Relaxed point defects in Sr4Ti3O10 (I4/mmm)

Each is one defect in a periodic cell, named by the atoms that it adds and removes. Nearby atoms may have rearranged, and its site needn't be the most stable one. Unless it was free, the lattice is the bulk crystal's, which may come from another functional.

One interstitial Br atom (BrO50Sr20Ti15, charge +1), loosely relaxed in r2SCAN:
86
Lattice="7.8094 3.9047 0 3.9047 -7.8094 0 1.9523 1.9523 -14.0729" pbc="T T T"
O 3.903 -1.946 -14.06
Ti 5.836 1.964 -14.027
Sr 7.866 -3.93 -12.194
O 5.926 -1.956 -12.168
Sr 3.917 -0.044 -12.196
Sr 7.829 -0.013 -12.163
Sr 11.69 -0.023 -12.188
Sr 7.804 3.883 -12.173
O 5.924 -5.939 -12.108
O 9.794 -1.988 -12.148
O 5.824 1.965 -12.146
O 9.757 1.992 -12.143
Ti 5.912 -5.936 -10.258
O 5.979 -3.981 -10.284
O 3.967 -2.118 -10.317
Ti 5.989 -2.109 -10.267
O 6.007 -0.048 -10.266
O 9.813 -3.948 -10.172
O 7.876 -2.048 -10.238
Ti 9.815 -2.005 -10.154
O 11.767 -1.999 -10.201
O 9.761 -0.051 -10.249
O 7.86 1.949 -10.24
Ti 9.761 1.889 -10.171
O 3.954 1.859 -10.057
Ti 5.899 1.912 -10.098
O 9.852 3.874 -10.074
Sr 4.271 -0.449 -8.694
Sr 3.87 -3.923 -8.4
Sr 7.826 -3.934 -8.354
Sr 7.874 -0.051 -8.404
Sr 7.848 3.895 -8.371
O 5.981 -2.094 -8.259
O 9.78 -1.943 -8.215
O 9.806 1.83 -8.237
O 6.045 1.902 -8.212
O 5.66 -5.591 -8.108
Br 2.961 1.032 -7.056
O 4.134 -0.197 -6.008
O 7.774 -3.731 -5.858
O 7.781 0.006 -5.885
O 7.651 4.008 -5.889
O 3.755 -3.766 -5.84
Sr 5.852 -1.929 -5.701
Sr 9.668 -1.889 -5.698
Sr 5.797 1.977 -5.736
Sr 9.728 2.012 -5.743
Sr 5.403 -5.469 -5.408
O 1.903 0.102 -4.03
O 3.804 2.003 -4.036
Ti 7.709 3.952 -3.985
O 9.701 -3.901 -3.871
Ti 7.754 -3.836 -3.941
O 3.801 -1.858 -3.852
Ti 3.814 0.098 -3.852
O 5.807 0.066 -3.894
Ti 7.719 0.062 -3.948
O 7.752 2.016 -3.948
O 3.724 -5.788 -3.798
O 5.794 -3.754 -3.812
Ti 3.73 -3.734 -3.837
O 7.796 -1.884 -3.843
O 9.683 0.123 -3.848
O 7.809 -3.924 -1.951
O 3.836 0.1 -2.008
O 7.832 3.902 -1.962
Sr 5.802 -5.8 -1.9
O 3.853 -3.847 -1.931
Sr 1.863 -1.903 -1.913
Sr 5.839 -1.913 -1.921
Sr 9.696 -1.925 -1.94
O 7.772 0.062 -1.942
Sr 5.82 1.991 -1.931
Ti 11.691 -3.892 -0.073
O 3.912 -5.853 -0.002
O 7.814 -5.852 -0.014
Ti 3.881 -3.892 -0.013
O 5.859 -3.899 -0.039
Ti 7.788 -3.896 -0.015
O 9.78 -3.892 -0.007
O 3.892 -1.931 -0.03
O 7.806 -1.941 -0.011
O 1.949 0.012 -0.019
O 5.834 0.002 -0.02
Ti 7.781 0.02 -0.017
O 7.806 1.967 -0.011

One interstitial Br atom (BrO100Sr40Ti30, charge -1), relaxed in r2SCAN:
171
Lattice="11.7141 -3.9047 0 -3.9047 -11.7141 0 1.9523 1.9523 -14.0729" pbc="T T T"
Ti 1.948 -9.762 -14.064
Ti 5.85 -5.853 -14.063
O 5.863 -3.907 -14.057
Ti 5.864 -1.952 -14.061
O 5.862 -11.715 -14.047
O 1.955 -7.824 -13.988
O 9.76 -7.798 -13.998
O -0.002 -5.858 -14.024
O 7.807 -5.853 -14.005
Ti 9.775 -5.859 -14.015
O 3.914 -1.961 -14
O 11.722 -1.952 -14.028
O 1.958 0 -14.013
Sr 3.902 -11.712 -12.162
Sr 7.813 -11.724 -12.165
Sr 0.004 -7.807 -12.161
Sr 3.914 -7.812 -12.16
Sr 3.886 -3.902 -12.153
O 5.999 -1.923 -12.157
Sr 3.886 -0.005 -12.162
O 1.947 -9.828 -12.126
O 9.72 -9.785 -12.117
O -1.899 -9.735 -12.124
O 5.86 -9.739 -12.126
Sr 7.818 -7.811 -12.149
O 5.732 -5.882 -12.148
O 1.999 -5.816 -12.121
O 9.856 -5.813 -12.11
Sr 0.011 -3.89 -12.111
Sr 7.82 -3.908 -12.144
Sr 11.729 -3.92 -12.119
O 1.862 -1.994 -12.122
O 9.709 -1.975 -12.133
O 7.767 -5.867 -10.394
O 3.955 -1.946 -10.404
O 7.81 -13.596 -10.243
O 1.97 -11.712 -10.157
O 5.837 -11.701 -10.214
O 9.761 -11.714 -10.19
O 0.013 -9.753 -10.171
O 3.906 -9.764 -10.179
Ti 5.849 -9.766 -10.151
O 7.801 -9.771 -10.171
Ti 9.745 -9.785 -10.184
Ti -1.93 -9.738 -10.2
O 1.977 -7.83 -10.229
O 5.845 -7.82 -10.17
O 9.784 -7.825 -10.158
O 0.001 -5.934 -10.231
Ti 1.998 -5.883 -10.178
O 3.9 -5.871 -10.153
Ti 5.892 -5.865 -10.164
O 5.859 -3.906 -10.205
Ti 5.822 -1.946 -10.159
O 7.819 -1.944 -10.153
Ti 9.719 -1.93 -10.17
O 1.937 0.016 -10.166
Ti 1.965 -9.766 -10.149
O 1.938 -3.927 -10.121
O 9.776 -3.885 -10.122
Ti 1.952 -1.957 -10.061
Ti 9.763 -5.855 -10.038
O 11.715 -5.856 -10.01
Sr 3.913 -11.71 -8.379
Sr 7.811 -11.679 -8.382
Sr 0.006 -7.85 -8.382
Sr 3.898 -7.815 -8.381
Sr 7.759 -7.848 -8.383
Sr 0.003 -4.303 -8.375
Sr 3.959 -3.944 -8.395
Sr 7.753 -3.872 -8.391
Sr 11.727 -3.512 -8.387
Sr 3.951 0.035 -8.39
O 9.23 -5.863 -8.269
O 2.489 -1.947 -8.285
O 5.845 -9.786 -8.188
O 9.75 -9.824 -8.189
O -1.937 -9.699 -8.193
O 1.966 -9.739 -8.188
O 1.948 -5.951 -8.187
O 5.885 -5.862 -8.214
O 5.831 -1.957 -8.213
O 9.771 -1.867 -8.19
Br 0.007 -1.953 -7.034
O 0.08 -11.715 -5.886
O 3.9 -11.704 -5.886
O 7.793 -11.739 -5.862
O 0.021 -7.783 -5.859
O 3.904 -7.828 -5.887
O 7.746 -7.82 -5.882
O 4.001 -3.909 -5.883
O 7.727 -3.903 -5.881
O -0.018 -4.438 -5.79
O 11.735 -3.368 -5.806
Sr 5.834 -13.612 -5.689
Sr 1.963 -9.761 -5.692
Sr 5.856 -9.758 -5.691
Sr 9.715 -9.806 -5.678
Sr -1.902 -9.709 -5.687
Sr 1.979 -5.912 -5.685
Sr 5.821 -5.864 -5.693
Sr 9.37 -5.88 -5.689
Sr 2.356 -1.952 -5.699
Sr 5.898 -1.952 -5.694
O 0.001 -1.953 -4.053
Ti 0.005 -3.907 -4.012
O 1.975 -3.886 -3.965
O 9.753 -3.923 -3.965
Ti 11.718 -3.905 -4.04
Ti 0.032 -11.669 -3.902
O 1.973 -11.693 -3.882
Ti 3.907 -11.704 -3.92
O 5.852 -11.706 -3.883
Ti 7.807 -11.748 -3.916
O 0.014 -9.768 -3.922
O 3.907 -9.765 -3.891
O 7.797 -9.76 -3.909
Ti 7.778 -7.856 -3.879
O -1.954 -7.81 -3.902
Ti 0.003 -7.773 -3.911
O 1.96 -7.822 -3.868
Ti 3.909 -7.822 -3.916
O 5.84 -7.831 -3.901
O 9.744 -7.798 -3.897
O 3.917 -5.866 -3.909
Ti 3.928 -3.927 -3.889
Ti 7.796 -3.889 -3.898
O 7.802 -1.948 -3.907
O 1.974 -0.018 -3.924
O 7.738 -5.859 -3.837
O 5.864 -3.908 -3.825
O 3.984 -1.951 -3.84
O 7.803 -13.623 -3.682
O 0.012 -5.906 -3.675
O 0.015 -11.66 -1.951
O 3.939 -7.802 -1.95
Sr 9.782 -5.876 -1.958
O 11.693 -3.988 -1.955
O 3.842 -3.95 -1.957
O 7.892 -3.863 -1.954
O 0.053 -3.824 -1.952
Sr 1.939 -1.96 -1.964
Sr 5.866 -13.677 -1.923
O 3.906 -11.731 -1.949
O 7.827 -11.596 -1.918
Sr -1.954 -9.773 -1.932
Sr 1.955 -9.752 -1.913
Sr 5.86 -9.764 -1.903
Sr 9.766 -9.743 -1.918
O -0.045 -7.945 -1.924
O 7.761 -7.855 -1.945
Sr 5.865 -5.88 -1.911
Sr 1.948 -5.835 -1.916
Sr 5.856 -1.941 -1.919
O 7.814 -13.663 -0.052
O 1.942 -7.812 -0.069
O 9.761 -7.808 -0.072
O -0.001 -5.865 -0.062
O 5.874 -3.903 -0.103
O 3.906 -1.957 -0.055
Ti 0.001 -0.012 -0.052
O -1.947 -11.714 -0.03
O 1.954 -11.72 0
Ti 3.91 -11.717 0
O 5.857 -11.718 -0.01
Ti 7.817 -11.706 -0.012
O 3.908 -9.765 -0.021
Ti 0.001 -7.813 -0.019
O 7.812 -5.853 -0.034
Ti -0.004 -3.899 0
Ti 7.813 -3.912 -0.009
